Relaxed structures: Pt(111) on Si-ended La2SiO5(010) (X1 oxyorthosilicate structure)

The metal film is strained to fit the substrate, and the learned potential PET-MAD placed it. DFT then relaxed the substrate's upper half and the film's two nearest planes, with the rest of the film rigid.

The substrate's slab alone (16 La, 40 O and 8 Si atoms), relaxed in r2SCAN+rVV10:
64
Lattice="7.0313 0 0 -2.9526 8.806 0 0 0 34.4712" pbc="T T F"
O 0.144 1.628 5.527
O 2.552 3.244 5.532
La 0.231 4.058 5.5
O -1.67 5.213 5.526
La 2.354 1.111 5.811
O 1.194 8.275 6.487
La 3.935 4.529 7.015
O 1.504 5.578 7.095
La 5.957 1.136 7.429
O -0.82 3.433 7.473
Si 1.456 7.134 7.601
O 3.751 1.999 7.805
O 1.385 1.006 8.055
O 2.86 7.541 8.376
O 0.318 7.122 8.813
Si 2.566 1.809 8.922
La 0.106 4.657 9.191
O 4.874 5.478 9.228
O 2.184 3.332 9.354
La -1.948 7.829 9.542
O 6.316 0.836 10.131
O 2.873 0.88 10.206
La 1.556 7.848 10.911
O -1.085 3.371 11.02
La 3.622 4.504 10.999
O 1.389 5.478 11.103
Si 6.129 1.794 11.424
O 3.756 7.014 11.508
O -0.803 7.628 11.762
O 4.873 1.211 12.289
O 0.327 1.808 12.521
Si -2.057 7.032 12.609
O 2.734 3.41 12.95
La 0.472 4.353 12.979
O 5.166 5.468 13.023
La 2.556 1.003 13.064
O 1.088 7.9 13.874
O -2.346 7.956 13.888
La 6.093 1.168 14.707
O -0.76 3.549 14.781
La 3.976 4.2 14.819
O 1.845 5.493 14.822
O 1.43 1.22 15.22
Si 1.476 7.052 15.184
O 3.872 1.736 15.383
O 2.649 7.841 16.029
Si 2.519 1.704 16.306
O 0.283 6.889 16.317
La -1.979 7.527 16.287
O 4.86 5.234 16.802
O 2.465 3.221 16.88
La 0.28 4.44 16.918
O -0.355 1.966 17.079
O 2.413 0.587 17.512
O 2.062 5.61 18.462
La 1.688 7.95 18.471
O -2.643 8.024 18.472
La 3.796 4.291 18.626
Si -0.62 2.104 18.68
O -0.82 3.721 18.913
Si 1.516 0.204 18.972
O 5.079 1.344 19.14
O 0.799 1.597 19.444
O -0.276 8.274 19.756

The strained film alone (40 Pt atoms), relaxed in r2SCAN+rVV10:
40
Lattice="7.0313 0 0 -2.9526 8.806 0 0 0 34.4712" pbc="T T F"
Pt 2.988 0.129 21.832
Pt 5.508 1.01 21.832
Pt 0.994 1.894 21.829
Pt 3.511 2.772 21.832
Pt -1.006 3.652 21.828
Pt 1.512 4.532 21.828
Pt 4.029 5.413 21.828
Pt -0.484 6.295 21.828
Pt 2.031 7.174 21.83
Pt -2.482 8.054 21.834
Pt 6.633 0.291 24.246
Pt 2.118 1.172 24.247
Pt 4.635 2.053 24.246
Pt 0.121 2.934 24.245
Pt 2.638 3.814 24.246
Pt 5.156 4.694 24.243
Pt 0.642 5.575 24.245
Pt 3.16 6.455 24.244
Pt -1.354 7.336 24.246
Pt 1.164 8.217 24.247
Pt 3.231 0.441 26.632
Pt 5.748 1.322 26.632
Pt 1.234 2.203 26.632
Pt 3.751 3.083 26.632
Pt -0.763 3.964 26.632
Pt 1.754 4.844 26.632
Pt 4.272 5.725 26.632
Pt -0.242 6.606 26.632
Pt 2.275 7.486 26.632
Pt -2.239 8.367 26.632
Pt 4.735 0.148 28.899
Pt 0.221 1.028 28.899
Pt 2.739 1.909 28.899
Pt 5.256 2.79 28.899
Pt 0.742 3.67 28.899
Pt 3.259 4.551 28.899
Pt -1.255 5.432 28.899
Pt 1.262 6.312 28.899
Pt 3.779 7.193 28.899
Pt -0.735 8.073 28.899

The substrate's slab alone (16 La, 40 O and 8 Si atoms), relaxed in r2SCAN+rVV10:
64
Lattice="7.0313 0 0 -2.9526 8.806 0 0 0 34.4712" pbc="T T F"
O 0.144 1.628 5.527
O 2.552 3.244 5.532
La 0.231 4.058 5.5
O -1.67 5.213 5.526
La 2.354 1.111 5.811
O 1.194 8.275 6.487
La 3.935 4.529 7.015
O 1.504 5.578 7.095
La 5.957 1.136 7.429
O -0.82 3.433 7.473
Si 1.456 7.134 7.601
O 3.751 1.999 7.805
O 1.385 1.006 8.055
O 2.86 7.541 8.376
O 0.318 7.122 8.813
Si 2.566 1.809 8.922
La 0.106 4.657 9.191
O 4.874 5.478 9.228
O 2.184 3.332 9.354
La -1.948 7.829 9.542
O 6.316 0.836 10.131
O 2.873 0.88 10.206
La 1.556 7.848 10.911
O -1.085 3.371 11.02
La 3.622 4.504 10.999
O 1.389 5.478 11.103
Si 6.129 1.794 11.424
O 3.756 7.014 11.508
O -0.803 7.628 11.762
O 4.873 1.211 12.289
O 0.327 1.808 12.521
Si -2.057 7.032 12.609
O 2.737 3.406 12.946
La 0.471 4.35 12.977
O 5.164 5.467 13.023
La 2.561 1.004 13.056
O 1.094 7.897 13.859
O -2.345 7.958 13.886
La 6.091 1.167 14.703
O -0.768 3.549 14.776
La 3.973 4.194 14.817
O 1.836 5.488 14.814
O 1.428 1.227 15.205
Si 1.47 7.05 15.172
O 3.868 1.726 15.393
O 2.641 7.838 16.022
Si 2.507 1.7 16.305
O 0.277 6.893 16.305
La -1.99 7.525 16.281
O 4.854 5.231 16.797
O 2.46 3.217 16.881
La 0.273 4.441 16.916
O -0.345 1.969 17.07
O 2.379 0.584 17.51
O 2.036 5.598 18.441
La 1.659 7.945 18.45
O -2.672 8.008 18.465
La 3.776 4.278 18.614
Si -0.644 2.101 18.667
O -0.834 3.717 18.907
Si 1.483 0.193 18.97
O 5.03 1.357 19.086
O 0.752 1.575 19.453
O -0.296 8.275 19.747

The strained film alone (40 Pt atoms), relaxed in r2SCAN+rVV10:
40
Lattice="7.0313 0 0 -2.9526 8.806 0 0 0 34.4712" pbc="T T F"
Pt 1.361 0.766 21.713
Pt 3.878 1.647 21.713
Pt -0.636 2.527 21.713
Pt 1.881 3.408 21.713
Pt 4.399 4.288 21.713
Pt -0.115 5.169 21.713
Pt 2.402 6.05 21.713
Pt -2.112 6.93 21.713
Pt 0.405 7.811 21.713
Pt 2.922 8.691 21.713
Pt 2.856 0.494 24.097
Pt 5.374 1.375 24.097
Pt 0.86 2.256 24.097
Pt 3.377 3.136 24.097
Pt -1.137 4.017 24.097
Pt 1.38 4.897 24.097
Pt 3.897 5.778 24.097
Pt -0.617 6.659 24.097
Pt 1.901 7.539 24.097
Pt -2.614 8.42 24.097
Pt 4.346 0.214 26.459
Pt -0.168 1.094 26.459
Pt 2.349 1.975 26.459
Pt 4.867 2.856 26.459
Pt 0.353 3.736 26.459
Pt 2.87 4.617 26.459
Pt -1.644 5.497 26.459
Pt 0.873 6.378 26.459
Pt 3.39 7.259 26.459
Pt -1.124 8.139 26.459
Pt 1.337 0.801 28.726
Pt 3.854 1.682 28.726
Pt -0.66 2.562 28.726
Pt 1.857 3.443 28.726
Pt 4.375 4.323 28.726
Pt -0.139 5.204 28.726
Pt 2.378 6.085 28.726
Pt -2.136 6.965 28.726
Pt 0.381 7.846 28.726
Pt 2.898 8.726 28.726
